Relaxed structures from a DFT study of BF3 adsorbed on Si(111), with one CH3 on each top Si atom

They can include metastable forms and reference structures, such as a clean host or a free molecule. Learned potentials proposed many of the starting structures, and made any amorphous part.

A slab (BC9F3H36Si54), relaxed in r2SCAN+rVV10 with the first 27 atoms held:
103
Lattice="11.531 0 0 -5.7655 9.9862 0 0 0 28" pbc="T T F"
H 1.919 1.111 5
H 5.762 1.111 5
H 9.606 1.111 5
H -0.003 4.44 5
H 3.841 4.44 5
H 7.684 4.44 5
H -1.925 7.769 5
H 1.919 7.769 5
H 5.762 7.769 5
Si 1.922 1.11 6.495
Si 5.766 1.11 6.495
Si 9.609 1.11 6.495
Si 0 4.438 6.495
Si 3.844 4.438 6.495
Si 7.687 4.438 6.495
Si -1.922 7.767 6.495
Si 1.922 7.767 6.495
Si 5.766 7.767 6.495
Si 0 0 7.28
Si 3.844 0 7.28
Si 7.687 0 7.28
Si -1.922 3.329 7.28
Si 1.922 3.329 7.28
Si 5.766 3.329 7.28
Si -3.844 6.657 7.28
Si 0 6.657 7.28
Si 3.844 6.657 7.28
Si 0 0 9.629
Si 7.687 0 9.629
Si -1.922 3.329 9.629
Si 1.921 3.329 9.628
Si 5.766 3.328 9.628
Si -3.842 6.657 9.628
Si -0.002 6.658 9.628
Si 3.844 6.658 9.628
Si -1.922 9.984 9.628
Si 0 2.219 10.415
Si 3.844 2.217 10.41
Si 7.688 2.219 10.415
Si -1.921 5.547 10.417
Si 1.921 5.549 10.41
Si 5.768 5.548 10.41
Si -3.844 8.876 10.416
Si 0.001 8.877 10.416
Si 3.844 8.877 10.415
Si 0.001 2.218 12.766
Si 3.844 2.211 12.758
Si 7.688 2.218 12.765
Si -1.919 5.546 12.768
Si 1.919 5.55 12.758
Si 5.773 5.549 12.758
Si -3.843 8.874 12.766
Si 0 8.875 12.766
Si 3.844 8.876 12.765
Si 3.847 4.436 13.523
Si 1.922 1.107 13.557
Si 5.767 1.109 13.557
Si 9.611 1.108 13.557
Si 0.004 4.436 13.559
Si 7.69 4.436 13.558
Si -1.921 7.765 13.558
Si 1.923 7.766 13.556
Si 5.765 7.765 13.557
C 3.837 4.436 15.432
C 1.925 1.105 15.462
C 5.763 1.117 15.463
C 9.613 1.111 15.462
C 0.015 4.438 15.466
C 7.689 4.439 15.463
C -1.918 7.765 15.464
C 1.924 7.768 15.461
C 5.763 7.758 15.464
H 4.447 3.618 15.819
H 2.812 4.313 15.787
H 4.233 5.38 15.812
H 2.327 8.705 15.85
H 2.531 0.285 15.851
H 6.366 0.297 15.859
H 10.217 0.29 15.854
H 0.913 0.988 15.854
H 4.75 1.006 15.854
H 8.6 0.998 15.855
H 2.33 2.036 15.861
H 10.022 2.045 15.851
H 6.173 2.051 15.852
H 0.613 3.612 15.856
H 8.294 3.62 15.855
H -0.997 4.332 15.863
H 6.678 4.327 15.86
H 0.432 5.368 15.856
H 8.097 5.374 15.852
H -1.311 6.947 15.853
H 6.363 6.934 15.853
H 2.533 6.954 15.858
H -2.93 7.649 15.856
H 0.913 7.649 15.854
H 4.749 7.649 15.854
H -1.512 8.7 15.854
H 6.175 8.688 15.858
F 2.932 3.293 18.317
B 3.492 4.482 18.331
F 2.743 5.559 18.261
F 4.79 4.594 18.488

A slab (BC9F3H36Si54), relaxed in r2SCAN+rVV10 with the first 27 atoms held:
103
Lattice="11.531 0 0 -5.7655 9.9862 0 0 0 28" pbc="T T F"
H 1.919 1.111 5
H 5.762 1.111 5
H 9.606 1.111 5
H -0.003 4.44 5
H 3.841 4.44 5
H 7.684 4.44 5
H -1.925 7.769 5
H 1.919 7.769 5
H 5.762 7.769 5
Si 1.922 1.11 6.495
Si 5.766 1.11 6.495
Si 9.609 1.11 6.495
Si 0 4.438 6.495
Si 3.844 4.438 6.495
Si 7.687 4.438 6.495
Si -1.922 7.767 6.495
Si 1.922 7.767 6.495
Si 5.766 7.767 6.495
Si 0 0 7.28
Si 3.844 0 7.28
Si 7.687 0 7.28
Si -1.922 3.329 7.28
Si 1.922 3.329 7.28
Si 5.766 3.329 7.28
Si -3.844 6.657 7.28
Si 0 6.657 7.28
Si 3.844 6.657 7.28
Si -0.001 0 9.629
Si 3.842 0 9.628
Si 7.687 0 9.629
Si -1.921 3.33 9.628
Si 1.92 3.33 9.628
Si 5.765 3.33 9.628
Si -3.844 6.658 9.629
Si -0.001 6.656 9.628
Si 3.843 6.657 9.629
Si 0 2.219 10.415
Si 3.842 2.22 10.411
Si 7.689 2.22 10.411
Si -1.922 5.548 10.416
Si 1.922 5.548 10.416
Si 5.766 5.548 10.415
Si -3.844 8.876 10.415
Si 0 8.875 10.411
Si 3.844 8.876 10.415
Si 0 2.218 12.766
Si 3.84 2.22 12.76
Si 7.691 2.22 12.76
Si -1.923 5.546 12.766
Si 1.921 5.547 12.766
Si 5.765 5.547 12.765
Si -3.844 8.876 12.765
Si 0 8.869 12.76
Si 3.844 8.875 12.765
Si 5.766 1.107 13.53
Si 1.922 1.108 13.557
Si 9.61 1.108 13.556
Si 0 4.437 13.558
Si 3.844 4.437 13.557
Si 7.687 4.437 13.558
Si -1.923 7.765 13.557
Si 1.923 7.766 13.557
Si 5.766 7.766 13.557
C 5.762 1.116 15.439
C 1.927 1.11 15.463
C 9.61 1.111 15.462
C 0.002 4.438 15.463
C 3.847 4.438 15.463
C 7.686 4.436 15.464
C -1.919 7.768 15.463
C 1.919 7.773 15.463
C 5.767 7.767 15.463
H 6.374 0.306 15.839
H 4.741 0.994 15.808
H 6.162 2.065 15.802
H 2.531 0.291 15.857
H 10.216 0.293 15.854
H 0.915 0.997 15.855
H 8.598 0.996 15.856
H 2.335 2.043 15.855
H 10.016 2.046 15.851
H 0.609 3.619 15.854
H 4.463 3.626 15.853
H 8.285 3.612 15.857
H -1.01 4.323 15.855
H 2.838 4.31 15.858
H 6.674 4.332 15.859
H 0.409 5.373 15.853
H 4.245 5.376 15.853
H 8.102 5.367 15.854
H -1.314 6.948 15.854
H 6.372 6.947 15.854
H 2.524 6.954 15.858
H -2.932 7.653 15.855
H 0.906 7.66 15.853
H 4.755 7.654 15.854
H -1.512 8.701 15.855
H 2.326 8.708 15.852
H 6.176 8.701 15.852
F 4.037 1.82 18.207
B 5.343 1.774 18.35
F 6.048 2.881 18.269
F 5.934 0.637 18.632

A slab (BC9F3H36Si54), relaxed in r2SCAN+rVV10 with the first 27 atoms held:
103
Lattice="11.531 0 0 -5.7655 9.9862 0 0 0 28" pbc="T T F"
H 1.919 1.111 5
H 5.762 1.111 5
H 9.606 1.111 5
H -0.003 4.44 5
H 3.841 4.44 5
H 7.684 4.44 5
H -1.925 7.769 5
H 1.919 7.769 5
H 5.762 7.769 5
Si 1.922 1.11 6.495
Si 5.766 1.11 6.495
Si 9.609 1.11 6.495
Si 0 4.438 6.495
Si 3.844 4.438 6.495
Si 7.687 4.438 6.495
Si -1.922 7.767 6.495
Si 1.922 7.767 6.495
Si 5.766 7.767 6.495
Si 0 0 7.28
Si 3.844 0 7.28
Si 7.687 0 7.28
Si -1.922 3.329 7.28
Si 1.922 3.329 7.28
Si 5.766 3.329 7.28
Si -3.844 6.657 7.28
Si 0 6.657 7.28
Si 3.844 6.657 7.28
Si -0.001 0.003 9.631
Si 3.838 0.001 9.628
Si 7.687 0.004 9.627
Si -1.921 3.329 9.628
Si 1.924 3.326 9.63
Si 5.765 3.329 9.629
Si -3.845 6.659 9.629
Si -0.002 6.655 9.627
Si 3.847 6.659 9.628
Si 0.001 2.223 10.421
Si 3.847 2.217 10.42
Si 7.688 2.221 10.414
Si -1.923 5.547 10.414
Si 1.925 5.549 10.407
Si 5.767 5.547 10.416
Si -3.848 8.876 10.42
Si 0 8.876 10.4
Si 3.84 8.877 10.414
Si -0.023 8.884 12.748
Si 0.003 2.224 12.772
Si 3.846 2.214 12.771
Si 7.69 2.22 12.762
Si -1.923 5.545 12.763
Si 1.929 5.527 12.758
Si 5.765 5.547 12.765
Si -3.856 8.877 12.772
Si 3.854 8.89 12.769
Si -1.931 7.765 13.547
Si 1.912 7.766 13.477
Si 1.922 1.109 13.564
Si 5.774 1.108 13.557
Si 9.612 1.12 13.563
Si 0 4.445 13.562
Si 3.852 4.431 13.561
Si 7.687 4.437 13.557
Si 5.76 7.76 13.569
F 1.878 7.764 15.127
C -1.879 7.78 15.445
C 1.926 1.115 15.469
C 5.814 1.065 15.46
C 9.619 1.108 15.46
C 3.841 4.443 15.458
C 7.692 4.435 15.461
C 0.031 4.494 15.466
C 5.733 7.76 15.47
H 6.437 0.236 15.804
H 10.28 0.329 15.843
H 8.304 3.619 15.848
H 2.836 4.272 15.846
H 0.498 5.42 15.811
H 4.175 5.405 15.846
H -1.148 7.059 15.812
H 4.713 7.654 15.845
H -1.584 8.764 15.812
H 2.519 0.286 15.861
H 4.812 0.936 15.874
H 8.624 0.904 15.857
H 0.913 1.017 15.863
H 2.349 2.043 15.855
H 6.229 1.99 15.866
H 9.959 2.067 15.856
H 0.604 3.658 15.872
H 4.494 3.665 15.857
H 6.682 4.315 15.855
H -0.978 4.443 15.88
H 8.095 5.371 15.851
H 6.326 6.935 15.87
H -2.853 7.538 15.875
H 6.141 8.69 15.868
F 2.868 6.644 17.629
F 2.903 8.889 17.595
B 2.19 7.779 17.734
H 0.162 8.636 17.654
H 0.178 6.878 17.931
C 0.692 7.816 18.138
H 0.626 7.993 19.217

A slab (C9H36Si54), relaxed in r2SCAN+rVV10 with the first 27 atoms held:
99
Lattice="11.531 0 0 -5.7655 9.9862 0 0 0 28" pbc="T T F"
H 1.919 1.111 5
H 5.762 1.111 5
H 9.606 1.111 5
H -0.003 4.44 5
H 3.841 4.44 5
H 7.684 4.44 5
H -1.925 7.769 5
H 1.919 7.769 5
H 5.762 7.769 5
Si 1.922 1.11 6.495
Si 5.766 1.11 6.495
Si 9.609 1.11 6.495
Si 0 4.438 6.495
Si 3.844 4.438 6.495
Si 7.687 4.438 6.495
Si -1.922 7.767 6.495
Si 1.922 7.767 6.495
Si 5.766 7.767 6.495
Si 0 0 7.28
Si 3.844 0 7.28
Si 7.687 0 7.28
Si -1.922 3.329 7.28
Si 1.922 3.329 7.28
Si 5.766 3.329 7.28
Si -3.844 6.657 7.28
Si 0 6.657 7.28
Si 3.844 6.657 7.28
Si -0.001 0 9.629
Si 3.843 0 9.629
Si 7.686 0 9.629
Si -1.923 3.329 9.629
Si 1.921 3.329 9.629
Si 5.765 3.329 9.629
Si -3.845 6.658 9.629
Si -0.001 6.658 9.629
Si 3.843 6.658 9.629
Si 0 2.219 10.414
Si 3.843 2.219 10.414
Si 7.687 2.219 10.414
Si -1.922 5.548 10.414
Si 1.922 5.548 10.415
Si 5.765 5.548 10.414
Si -3.844 8.877 10.414
Si -0.001 8.877 10.414
Si 3.843 8.877 10.415
Si -0.002 2.218 12.764
Si 3.842 2.219 12.764
Si 7.685 2.218 12.764
Si -1.923 5.547 12.764
Si 1.92 5.547 12.765
Si 5.764 5.547 12.764
Si -3.846 8.875 12.764
Si -0.002 8.876 12.764
Si 3.841 8.875 12.765
Si 1.921 1.108 13.555
Si 5.764 1.109 13.555
Si 9.607 1.108 13.555
Si -0.001 4.437 13.555
Si 3.843 4.437 13.555
Si 7.686 4.437 13.555
Si -1.923 7.766 13.555
Si 1.92 7.766 13.555
Si 5.764 7.766 13.555
C 1.923 1.11 15.461
C 5.764 1.112 15.461
C 9.609 1.109 15.461
C 0 4.436 15.461
C 3.844 4.44 15.461
C 7.688 4.439 15.461
C -1.921 7.767 15.462
C 1.921 7.767 15.462
C 5.768 7.768 15.461
H 2.33 2.045 15.85
H 6.171 2.047 15.849
H 4.255 5.373 15.85
H 8.098 5.373 15.85
H 6.175 8.703 15.849
H 2.53 0.291 15.851
H 6.37 0.294 15.854
H 10.211 0.287 15.852
H 0.911 0.994 15.853
H 4.751 0.999 15.852
H 8.596 0.999 15.852
H 10.021 2.042 15.851
H 0.609 3.618 15.85
H 4.448 3.619 15.852
H 8.292 3.618 15.852
H -1.012 4.316 15.851
H 2.832 4.329 15.853
H 6.676 4.327 15.853
H 0.403 5.371 15.852
H -1.325 6.941 15.852
H 6.375 6.95 15.851
H 2.53 6.95 15.852
H 0.909 7.649 15.853
H -2.935 7.665 15.853
H 4.756 7.653 15.854
H -1.503 8.697 15.851
H 2.325 8.703 15.851
